Relaxed structures from a DFT study of these cases:
- an O vacancy near the interface of amorphous Al2O3 on amorphous InGaZnO4
- an O vacancy with added 2 H near the interface of amorphous Al2O3 on amorphous InGaZnO4

They can include metastable forms and reference structures, such as a clean host or a free molecule. Learned potentials proposed many of the starting structures, and made any amorphous part.

A periodic cell (Al52Ga20H2In20O157Zn20, charge +2), relaxed in r2SCAN:
271
Lattice="11 0 0 0 11 0 0 0 25.6374" pbc="T T T"
O 7.587 9.485 0.217
O 0.283 9.913 0.244
Ga 8.309 3.755 0.317
In 2.587 3.943 0.501
Zn 6.979 0.259 0.705
Zn 3.562 0.53 0.675
O 5.701 7.183 0.651
Ga 5.701 5.298 1.08
O 8.974 5.334 1.098
In 3.577 7.505 1.095
In 9.416 9.084 1.057
O 5.865 3.231 1.175
In 10.956 6.14 1.178
O 1.393 7.716 1.153
O 3.847 5.376 1.339
O 3.097 2.191 1.646
O 9.093 2.665 1.614
Zn 10.997 2.892 1.642
O 3.332 9.817 1.612
O 0.415 0.966 1.745
Zn 1.455 9.64 1.856
O 0.935 4.472 2.191
O 5.819 0.286 2.362
O 8.767 10.62 2.443
Ga 5.771 2.121 2.571
O 9.623 7.552 2.551
O 6.385 5.563 2.875
Zn 8.438 5.821 2.948
Ga 10.341 0.316 3.071
O 4.273 7.696 3.108
Ga 2.828 2.022 3.439
Zn 8.826 2.892 3.503
O 0.366 9.735 3.503
In 4.248 9.882 3.505
O 1.001 6.71 3.745
O 7.132 2.106 3.833
O 4.575 2.697 3.893
Zn 4.95 4.707 3.957
Ga 1.313 4.866 3.988
Ga 10.698 7.995 3.998
In 7.339 10.92 4.114
O 2.904 0.375 4.206
O 9.331 4.559 4.266
Zn 2.825 7.126 4.258
In 6.01 7.322 4.3
O 1.619 3.002 4.369
O 10.077 1.473 4.48
O 5.991 9.389 4.494
O 3.178 5.199 4.594
O 7.906 6.907 5.013
Zn 1.563 10.213 5.03
O 2.903 8.835 5.134
Ga 5.716 2.435 5.484
O 6.136 4.253 5.537
O 8.722 10.041 5.456
Zn 0.109 2.931 5.654
O 10.629 8.14 5.814
O 0.821 4.881 5.923
O 6.585 0.908 5.951
In 8.235 4.995 5.955
O 5.057 6.827 6.152
In 9.711 0.539 6.442
In 2.775 4.05 6.4
O 4.142 2.347 6.597
In 8.615 8.237 6.589
Zn 0.235 6.505 6.728
O 0.757 10.745 6.722
In 3.824 8.271 6.918
O 9.721 2.608 7.047
Zn 2.74 0.917 7.051
O 1.492 2.499 7.176
O 4.129 10.381 7.312
Zn 5.619 5.36 7.359
O 9.354 6.307 7.402
O 1.69 7.638 7.616
In 6.3 10.825 7.661
O 7.402 4.406 7.794
O 7.015 8.836 7.833
Ga 0.737 9.245 7.826
O 8.396 0.409 8.126
O 3.969 4.503 8.099
In 8.063 2.539 8.503
Ga 4.369 2.676 8.551
O 6.044 1.852 8.66
O 10.063 9.038 8.653
In 0.213 3.028 8.762
Zn 8.504 5.498 9.019
O 4.135 8.281 9.022
O 3.277 1.148 9.1
Ga 3.794 10.181 9.206
O 5.904 6.063 9.294
O 1.873 9.761 9.277
Zn 2.201 7.599 9.575
In 6.24 8.1 9.618
O 10.856 1.19 9.713
O 9.42 3.808 9.65
O 5.592 10.363 9.895
In 9.31 10.876 9.943
Zn 1.586 0.521 10.043
O 1.651 3.861 10.014
Ga 9.933 7.873 10.145
Ga 4.602 5.226 10.262
O 8.273 7.021 10.265
O 4.506 3.359 10.405
O 0.453 6.934 10.433
Zn 6.081 1.347 10.564
O 8.044 1.476 10.599
O 3.134 6.355 10.769
Ga 2.838 2.963 11.19
O 9.69 9.35 11.322
In 1.153 5.278 11.576
O 3.301 9.293 11.593
O 2.179 1.33 11.681
In 9.235 2.803 11.663
Zn 7.452 6.142 11.913
O 5.823 8.39 11.913
O 5.358 5.845 12.038
Ga 4.166 7.408 11.965
Zn 5.01 10.258 12.007
O 5.218 1.14 12.241
O 10.972 3.607 12.305
O 8.088 4.428 12.407
O 2.782 4.18 12.558
O 10.135 0.97 12.857
Ga 0.954 1.247 13.016
Ga 2.171 9.137 13.035
Ga 9.725 8.888 13.098
O 8.254 7.746 13.265
Zn 4.382 4.684 13.405
O 0.47 8.317 13.433
O 3.233 7.626 13.545
O 0.553 5.634 13.628
Ga 5.959 1.823 13.742
Ga 6.584 8.369 13.688
O 7.78 2.074 13.867
O 1.643 10.692 13.871
O 6.168 10.118 14.035
O 5.855 3.658 14.065
Al 0.109 3.985 14.082
Al 7.719 3.961 14.068
O 0.975 2.437 14.373
Al 0.638 6.997 14.658
O 9.459 3.704 14.846
O 9.421 9.894 14.757
In 9.449 1.274 14.85
H 8.453 9.866 14.869
O 7.455 5.537 14.997
O 5.731 7.622 15.227
O 3.54 9.524 15.227
O 5.116 1.277 15.335
O 4.139 5.725 15.267
Al 3.712 7.568 15.339
Al 5.071 10.495 15.357
Al 2.042 10.456 15.605
O 2.021 6.866 15.703
O 10.24 7.205 15.703
O 3.102 3.426 15.817
Al 5.829 5.682 15.823
O 0.702 4.292 16.014
Al 8.612 6.481 16.034
Al 1.474 2.537 16.102
Al 2.493 5.094 16.051
H 8.226 0.362 16.291
O 2.298 0.994 16.318
O 0.626 9.61 16.32
Al 4.615 2.724 16.373
O 8.223 8.265 16.363
Al 9.957 8.871 16.404
O 10.622 1.902 16.545
Al 9.877 3.607 16.684
O 5.759 4.085 16.755
Al 6.566 8.248 16.946
O 5.582 9.755 16.861
O 8.084 2.762 17.191
O 8.931 5.121 17.155
O 6.69 6.403 17.323
O 3.967 7.662 17.302
Al 7.301 4.281 17.609
Al 7.935 1.131 17.779
O 2.536 5.232 17.825
O 2.836 10.183 17.758
O 4.35 1.936 17.919
Al 4.261 9.272 17.942
O 1.596 2.603 18.06
Al 1.129 9.608 18.064
Al 2.7 1.072 18.171
Al 2.76 6.872 18.367
O 10.175 9.096 18.354
O 10.344 3.52 18.497
O 6.545 0.506 18.634
Al 10.924 1.794 18.63
O 1.394 7.962 18.561
O 9.363 0.803 18.747
Al 1.206 4.311 18.664
O 6.774 8.486 18.722
O 0.904 0.204 18.803
O 0.147 5.743 18.853
Al 7.23 6.766 19.142
Al 9.482 5.046 19.219
O 7.505 4.745 19.305
O 8.98 6.848 19.287
Al 10.738 7.415 19.258
Al 5.176 1.51 19.467
Al 9.514 10.28 19.618
O 4.601 9.322 19.691
Al 6.427 9.948 19.823
O 3.388 0.902 19.897
O 3.479 6.737 19.97
O 5.974 6.374 20.34
O 0.484 1.912 20.426
O 6.039 2.8 20.444
O 1.898 4.251 20.357
O 8.05 10.142 20.508
Al 1.013 0.194 20.705
Al 6.172 4.614 20.804
Al 4.886 7.746 20.8
O 2.114 9.76 20.83
O 5.621 0.348 20.868
O 9.797 4.725 20.94
O 0.145 7.479 20.977
O 10.508 10.306 21.026
Al 3.799 10.483 20.966
Al 2.974 5.473 21.091
Al 1.31 2.995 21.487
O 6.254 8.762 21.475
O 4.402 4.558 21.636
Al 6.635 1.659 21.832
Al 0.079 5.791 21.829
Al 1.7 8.18 21.782
O 3.636 8.247 22.031
O 1.842 6.285 22.173
Al 7.631 9.613 22.155
O 8.299 2.342 22.254
O 7.216 4.857 22.3
Al 8.903 4.201 22.4
O 1.019 0.466 22.509
O 2.704 2.457 22.504
O 0.442 3.975 22.64
O 3.899 10.946 22.761
Al 4.161 3.361 22.927
Al 10.638 10.232 22.856
O 7.011 0.098 23.008
O 9.103 9.078 22.991
O 5.633 2.396 23.127
O 9.801 5.949 23.088
Al 2.484 0.85 23.307
O 0.799 8.86 23.273
O 5.047 6.439 23.569
Al 6.601 5.76 23.712
Al 4.16 7.904 23.661
Al 9.294 7.463 23.779
Al 5.376 10.831 23.761
Al 8.736 1.73 23.881
O 10.03 0.532 24.171
O 9.334 3.55 24.213
O 7.594 7.172 24.199
Al 0.12 3.935 24.344
O 5.371 9.124 24.261
O 4.077 3.474 24.691
O 2.839 8.036 24.785
O 2.158 0.521 24.963
Al 5.734 2.646 25.027
Al 1.057 8.394 25.023
O 6.707 4.608 25.096
O 5.218 0.814 25.243
O 7.525 1.954 25.184
O 1.011 5.152 25.224
O 10.285 7.661 25.237
Al 6.57 8.224 25.213
O 0.606 2.574 25.351
Al 0.456 0.741 25.507

A periodic cell (Al52Ga20H2In20O157Zn20, charge +2), relaxed in r2SCAN:
271
Lattice="11 0 0 0 11 0 0 0 25.6374" pbc="T T T"
O 7.605 9.489 0.219
Ga 8.322 3.759 0.319
O 0.3 9.92 0.25
In 2.6 3.949 0.496
O 5.714 7.183 0.645
Zn 6.994 0.261 0.711
Zn 3.578 0.53 0.674
Ga 5.714 5.3 1.086
O 8.99 5.339 1.092
In 3.591 7.507 1.095
In 9.434 9.092 1.063
O 5.882 3.231 1.183
In 10.971 6.148 1.177
O 1.41 7.723 1.151
O 3.861 5.378 1.337
O 3.106 2.197 1.629
O 9.103 2.669 1.616
Zn 0.005 2.898 1.642
O 3.354 9.807 1.593
O 0.427 0.976 1.749
Zn 1.478 9.645 1.86
O 0.944 4.476 2.186
O 5.829 0.283 2.358
O 8.78 10.623 2.451
Ga 5.79 2.117 2.578
O 9.637 7.554 2.55
O 6.399 5.566 2.878
Zn 8.45 5.829 2.941
Ga 10.355 0.322 3.075
O 4.291 7.697 3.108
Ga 2.834 2.024 3.42
Zn 8.825 2.895 3.503
O 0.378 9.739 3.498
In 4.278 9.882 3.486
O 1.022 6.722 3.731
O 7.147 2.088 3.838
O 4.579 2.689 3.886
Zn 4.962 4.703 3.957
Ga 1.332 4.878 3.973
Ga 10.714 7.999 3.997
O 2.91 0.362 4.14
In 7.356 10.92 4.131
O 9.318 4.563 4.267
Zn 2.842 7.138 4.27
In 6.018 7.324 4.311
O 1.641 3.006 4.37
O 10.091 1.48 4.484
O 6.007 9.391 4.497
O 3.188 5.207 4.579
O 7.917 6.93 5.018
Zn 1.598 10.22 5.007
O 2.936 8.845 5.142
Ga 5.677 2.416 5.499
O 6.119 4.229 5.536
O 8.745 10.053 5.474
Zn 0.086 2.957 5.629
O 10.653 8.145 5.811
O 0.811 4.881 5.891
In 8.202 5.013 5.941
O 6.553 0.892 5.956
O 5.072 6.825 6.165
In 2.763 4.018 6.358
In 9.74 0.548 6.454
O 4.097 2.297 6.591
In 8.637 8.254 6.619
Zn 0.23 6.493 6.715
O 0.802 10.757 6.705
In 3.843 8.27 6.936
O 9.691 2.623 7.033
Zn 2.69 0.898 7.104
O 1.453 2.509 7.172
Zn 5.572 5.362 7.399
O 9.348 6.302 7.388
O 4.108 10.368 7.37
O 1.718 7.612 7.589
In 6.26 10.811 7.672
O 7.364 4.44 7.783
Ga 0.765 9.222 7.768
O 7.015 8.829 7.87
O 8.354 0.432 8.1
O 3.922 4.478 8.054
In 8.012 2.562 8.443
O 10.066 9.027 8.526
O 6.001 1.869 8.65
Ga 4.313 2.682 8.555
In 0.182 3.046 8.744
Zn 8.442 5.55 9.002
O 3.24 1.144 9.136
O 4.143 8.258 9.051
O 5.885 6.032 9.345
O 1.849 9.726 9.272
Ga 3.775 10.146 9.279
Zn 2.212 7.537 9.546
O 10.829 1.187 9.628
O 9.38 3.864 9.603
In 6.245 8.073 9.661
O 5.592 10.369 9.922
In 9.26 10.92 9.895
Zn 1.529 0.489 10.021
O 1.594 3.816 10.063
Ga 10 7.925 10.061
O 8.337 7.08 10.246
O 4.439 3.348 10.419
Ga 4.636 5.212 10.407
O 0.44 6.881 10.364
Zn 6.036 1.361 10.545
O 8.016 1.549 10.576
O 3.092 6.342 10.802
Ga 2.789 2.899 11.227
O 9.736 9.401 11.188
In 9.088 3.003 11.563
In 1.158 5.258 11.566
O 3.345 9.331 11.582
O 2.09 1.262 11.694
O 5.879 8.347 11.937
Ga 4.19 7.387 11.996
Zn 5.058 10.257 12.045
O 5.22 5.796 12.133
Zn 8.075 6.486 12.104
O 5.2 1.175 12.236
O 10.886 3.418 12.341
O 8.145 4.655 12.447
O 2.697 4.092 12.628
O 10.177 0.388 13.017
Ga 2.212 9.161 13.028
Ga 0.92 1.119 13.067
Ga 9.868 9.398 13.057
O 8.424 8.074 13.278
O 0.487 8.388 13.358
Zn 4.327 4.644 13.458
O 0.408 5.617 13.541
O 3.264 7.682 13.555
Ga 6.008 1.84 13.709
O 7.862 2.13 13.659
Ga 6.674 8.451 13.711
O 6.14 10.182 13.968
O 1.734 10.663 13.985
O 5.904 3.667 14.057
Al 0.064 3.939 14.083
Al 7.727 4.036 14.054
O 0.841 2.328 14.395
Al 0.617 7.015 14.55
In 9.349 1.252 14.897
O 9.415 3.687 14.885
O 7.501 5.604 14.99
O 9.801 9.954 15.039
H 10.749 10.184 14.991
O 5.81 7.655 15.231
O 5.194 1.309 15.338
O 4.174 5.749 15.276
Al 3.726 7.578 15.336
O 3.647 9.518 15.284
Al 5.146 10.521 15.369
O 2.016 6.833 15.594
O 10.31 7.166 15.716
Al 2.176 10.417 15.724
O 3.111 3.427 15.772
Al 5.866 5.735 15.818
O 0.713 4.272 15.941
Al 2.487 5.101 16.021
Al 8.687 6.482 16.041
Al 1.467 2.525 16.091
H 8.108 0.465 16.223
O 2.333 1.011 16.339
Al 4.637 2.75 16.363
O 8.305 8.232 16.416
O 0.791 9.505 16.409
Al 10.038 8.805 16.489
O 10.605 1.897 16.584
Al 9.849 3.59 16.713
O 5.784 4.114 16.727
O 5.665 9.766 16.868
Al 6.645 8.257 16.952
O 8.081 2.791 17.237
O 8.943 5.129 17.175
O 3.965 7.669 17.291
O 6.69 6.405 17.356
Al 7.296 4.325 17.625
Al 7.929 1.152 17.794
O 2.525 5.242 17.798
O 2.911 10.21 17.771
O 4.376 1.981 17.924
Al 4.328 9.269 17.932
O 1.608 2.622 18.05
Al 1.222 9.595 18.147
Al 2.732 1.11 18.182
Al 2.803 6.859 18.384
O 10.231 9.076 18.399
O 10.358 3.527 18.51
O 6.551 0.515 18.647
Al 10.935 1.792 18.611
O 1.45 7.946 18.638
O 9.374 0.774 18.72
Al 1.218 4.317 18.676
O 6.802 8.496 18.738
O 0.942 0.216 18.806
O 0.162 5.746 18.873
Al 9.496 5.051 19.239
Al 7.253 6.778 19.165
O 7.52 4.757 19.326
O 9.002 6.852 19.317
Al 10.765 7.413 19.298
Al 5.195 1.527 19.476
Al 9.529 10.271 19.626
O 4.624 9.322 19.693
Al 6.443 9.955 19.842
O 3.417 0.924 19.901
O 3.534 6.712 19.974
O 0.494 1.924 20.419
O 1.929 4.25 20.358
O 6.01 6.387 20.372
O 6.064 2.806 20.453
O 8.067 10.154 20.521
Al 1.024 0.211 20.709
Al 6.196 4.621 20.819
Al 4.91 7.75 20.816
O 2.127 9.773 20.816
O 5.636 0.355 20.878
O 9.816 4.725 20.957
O 0.152 7.484 21.015
O 10.524 10.317 21.031
Al 3.817 10.492 20.964
Al 3.002 5.469 21.103
Al 1.328 2.998 21.487
O 6.27 8.777 21.488
O 4.428 4.553 21.645
Al 6.655 1.663 21.838
Al 1.717 8.188 21.791
Al 0.101 5.789 21.852
O 3.647 8.262 22.028
O 1.869 6.29 22.173
Al 7.652 9.619 22.168
O 8.318 2.342 22.257
O 7.235 4.856 22.316
Al 8.918 4.2 22.412
O 1.034 0.481 22.508
O 2.724 2.458 22.503
O 0.473 3.983 22.646
O 3.913 10.949 22.762
Al 4.182 3.357 22.931
Al 10.655 10.241 22.862
O 7.033 0.105 23.018
O 9.125 9.081 22.995
O 5.651 2.392 23.133
O 9.821 5.946 23.108
Al 2.5 0.855 23.31
O 0.825 8.879 23.279
O 5.065 6.452 23.551
Al 6.614 5.767 23.719
Al 4.175 7.914 23.661
Al 9.31 7.466 23.785
Al 5.392 10.839 23.762
Al 8.749 1.728 23.885
O 10.046 0.535 24.174
O 9.35 3.549 24.215
O 7.609 7.179 24.201
Al 0.134 3.94 24.347
O 5.386 9.132 24.263
O 4.096 3.479 24.691
O 2.854 8.035 24.782
O 2.172 0.524 24.963
Al 5.75 2.648 25.034
Al 1.075 8.404 25.028
O 6.718 4.613 25.101
O 5.233 0.818 25.245
O 7.54 1.958 25.188
O 1.026 5.159 25.224
O 10.304 7.672 25.239
Al 6.585 8.231 25.216
O 0.62 2.579 25.352
Al 0.473 0.747 25.513

A periodic cell (Al52Ga20H2In20O157Zn20, charge +2), relaxed in r2SCAN:
271
Lattice="11 0 0 0 11 0 0 0 25.6374" pbc="T T T"
O 7.595 9.49 0.222
Ga 8.32 3.758 0.318
O 0.287 9.918 0.253
In 2.595 3.951 0.506
Zn 6.982 0.262 0.704
Zn 3.563 0.531 0.671
O 5.716 7.192 0.668
Ga 5.711 5.305 1.087
O 8.993 5.334 1.101
In 3.589 7.512 1.095
In 9.423 9.088 1.062
O 5.867 3.231 1.182
In 10.968 6.146 1.178
O 1.403 7.722 1.158
O 3.857 5.383 1.346
O 3.103 2.193 1.641
O 9.097 2.665 1.617
Zn 0 2.898 1.641
O 3.341 9.818 1.611
O 0.423 0.974 1.75
Zn 1.464 9.645 1.856
O 0.944 4.473 2.191
O 5.827 0.279 2.367
O 8.775 10.62 2.455
Ga 5.777 2.115 2.57
O 9.631 7.556 2.555
O 6.401 5.567 2.88
Zn 8.452 5.826 2.944
Ga 10.349 0.323 3.073
O 4.295 7.703 3.109
Ga 2.838 2.023 3.431
Zn 8.823 2.896 3.502
O 0.371 9.739 3.5
In 4.27 9.886 3.498
O 1.008 6.713 3.74
O 7.136 2.098 3.833
O 4.582 2.697 3.889
Zn 4.963 4.709 3.954
Ga 1.326 4.87 3.982
Ga 10.708 7.999 4.001
In 7.356 10.92 4.124
O 2.922 0.376 4.195
Zn 2.834 7.131 4.24
O 9.332 4.559 4.269
In 6.028 7.33 4.303
O 1.639 3.003 4.373
O 10.083 1.478 4.486
O 6 9.399 4.515
O 3.189 5.206 4.584
O 7.927 6.929 5.011
Zn 1.581 10.216 5.007
O 2.915 8.834 5.126
Ga 5.72 2.428 5.479
O 6.139 4.245 5.532
O 8.737 10.046 5.476
Zn 0.1 2.945 5.635
O 10.662 8.149 5.819
O 0.826 4.875 5.909
In 8.216 5.011 5.942
O 6.625 0.927 5.971
O 5.088 6.816 6.158
In 2.786 4.023 6.368
In 9.732 0.543 6.452
O 4.147 2.31 6.584
In 8.646 8.244 6.611
Zn 0.247 6.494 6.72
O 0.789 10.756 6.701
In 3.835 8.25 6.902
Zn 2.734 0.906 7.034
O 9.718 2.615 7.045
O 1.488 2.5 7.165
O 4.152 10.364 7.294
Zn 5.594 5.351 7.39
O 9.359 6.299 7.379
O 1.72 7.615 7.599
In 6.307 10.811 7.651
O 7.385 4.426 7.791
Ga 0.758 9.223 7.769
O 7.032 8.828 7.854
O 8.393 0.425 8.134
O 3.955 4.466 8.07
In 8.046 2.555 8.466
Ga 4.359 2.67 8.55
O 10.083 9.039 8.581
O 6.037 1.843 8.682
In 0.214 3.051 8.735
Zn 8.479 5.541 8.999
O 4.151 8.26 9.008
O 3.28 1.134 9.083
O 1.873 9.761 9.232
Ga 3.784 10.157 9.169
O 5.898 6.037 9.339
O 9.418 3.862 9.61
Zn 2.231 7.57 9.567
In 6.25 8.067 9.626
O 10.862 1.224 9.692
O 5.586 10.335 9.897
In 9.314 10.92 9.938
Zn 1.578 0.52 10.004
O 1.622 3.855 10.042
Ga 9.994 7.941 10.122
O 8.337 7.063 10.242
O 4.493 3.334 10.435
Ga 4.664 5.213 10.411
O 0.462 6.923 10.396
Zn 6.086 1.355 10.58
O 8.055 1.548 10.604
O 3.119 6.333 10.794
Ga 2.809 2.958 11.207
O 9.66 9.389 11.261
O 3.272 9.242 11.518
In 9.183 2.964 11.575
In 1.171 5.284 11.576
O 2.196 1.295 11.664
Zn 4.925 10.229 11.872
Ga 4.171 7.374 12.028
O 5.263 5.828 12.133
Zn 8.129 6.392 12.094
O 5.795 8.453 12.102
O 5.38 0.999 12.32
O 10.953 3.488 12.343
O 8.16 4.569 12.446
O 2.74 4.121 12.623
O 10.302 0.43 12.917
Ga 1.025 1.133 13.042
Ga 2.191 9.147 13.002
Ga 9.893 9.46 13.138
O 8.414 7.914 13.268
O 0.491 8.422 13.374
Zn 4.377 4.632 13.459
O 0.456 5.654 13.549
O 3.233 7.678 13.573
Ga 6.11 1.81 13.764
O 7.956 2.082 13.793
Ga 6.704 8.279 13.755
O 1.883 10.702 13.911
O 5.947 3.627 14.017
Al 0.089 3.98 14.108
Al 7.774 4.012 14.087
O 0.798 2.307 14.399
O 6.582 10.099 14.39
Al 0.638 7.051 14.559
H 7.491 10.231 14.764
In 9.554 1.136 14.879
O 9.447 3.797 14.906
O 9.37 9.989 14.888
O 7.466 5.592 15.013
O 4.16 5.733 15.259
Al 3.726 7.578 15.349
O 5.761 7.633 15.27
O 3.711 9.549 15.263
O 5.234 1.28 15.359
Al 5.191 10.518 15.51
O 2.017 6.859 15.629
O 10.281 7.238 15.647
Al 2.165 10.433 15.67
O 3.127 3.414 15.758
O 0.771 4.291 15.903
Al 5.838 5.723 15.852
Al 2.496 5.098 16.011
Al 8.713 6.477 16.006
Al 1.47 2.542 16.091
H 8.114 0.445 16.337
O 2.324 1.02 16.317
Al 9.928 8.936 16.274
O 0.677 9.609 16.291
Al 4.629 2.729 16.373
O 8.245 8.176 16.434
O 10.593 1.922 16.594
Al 9.77 3.575 16.729
O 5.768 4.089 16.722
Al 6.608 8.21 17.031
O 5.631 9.73 16.989
O 8.927 5.161 17.195
O 8.065 2.827 17.264
O 3.937 7.655 17.297
O 6.608 6.365 17.419
Al 7.263 4.365 17.647
O 2.834 10.183 17.709
Al 7.925 1.173 17.814
O 2.522 5.233 17.791
O 4.356 1.947 17.919
O 1.601 2.626 18.044
Al 4.237 9.248 17.969
Al 1.091 9.613 18.041
Al 2.695 1.089 18.17
Al 2.74 6.862 18.37
O 10.193 9.127 18.361
O 10.358 3.548 18.504
Al 10.928 1.808 18.627
O 1.406 7.984 18.576
O 6.543 0.535 18.672
Al 1.207 4.324 18.668
O 0.929 0.222 18.791
O 9.363 0.828 18.77
O 6.804 8.47 18.799
O 0.164 5.769 18.866
Al 9.499 5.07 19.235
Al 7.244 6.76 19.219
O 8.993 6.858 19.342
Al 10.74 7.447 19.263
O 7.505 4.768 19.355
Al 5.173 1.523 19.479
Al 9.509 10.291 19.62
O 4.596 9.325 19.706
Al 6.428 9.961 19.844
O 3.393 0.907 19.889
O 3.488 6.731 19.962
O 0.498 1.922 20.419
O 1.913 4.256 20.355
O 5.978 6.382 20.408
O 6.032 2.81 20.463
O 8.05 10.169 20.529
Al 1.018 0.201 20.7
Al 6.172 4.619 20.839
Al 4.887 7.757 20.814
O 2.125 9.775 20.846
O 5.608 0.357 20.891
O 9.812 4.725 20.951
O 0.155 7.494 20.986
O 10.513 10.315 21.024
Al 3.804 10.5 20.976
Al 2.981 5.48 21.098
Al 1.319 3.002 21.487
O 6.246 8.787 21.502
O 4.403 4.566 21.658
Al 6.636 1.665 21.842
Al 0.085 5.803 21.833
Al 1.704 8.189 21.788
O 3.634 8.235 22.041
O 1.846 6.289 22.177
Al 7.636 9.625 22.168
O 8.303 2.346 22.258
O 7.226 4.855 22.326
Al 8.914 4.202 22.408
O 1.016 0.482 22.508
O 2.712 2.457 22.506
O 0.454 3.978 22.646
O 3.897 10.947 22.774
Al 4.163 3.363 22.939
Al 10.643 10.241 22.853
O 7.018 0.11 23.025
O 9.111 9.085 22.996
O 5.637 2.402 23.139
O 9.81 5.956 23.095
Al 2.481 0.853 23.31
O 0.806 8.873 23.28
O 5.056 6.443 23.604
Al 6.611 5.767 23.729
Al 4.165 7.907 23.671
Al 9.303 7.471 23.782
Al 5.378 10.835 23.767
Al 8.736 1.729 23.884
O 10.033 0.536 24.178
O 9.341 3.552 24.218
O 7.604 7.18 24.207
Al 0.129 3.938 24.346
O 5.373 9.13 24.274
O 4.082 3.478 24.701
O 2.843 8.043 24.791
O 2.157 0.522 24.965
Al 5.738 2.648 25.036
Al 1.063 8.403 25.027
O 6.719 4.617 25.115
O 7.53 1.96 25.19
O 1.021 5.155 25.227
O 10.295 7.667 25.242
Al 6.576 8.23 25.219
O 5.223 0.817 25.251
O 0.61 2.578 25.355
Al 0.457 0.746 25.51
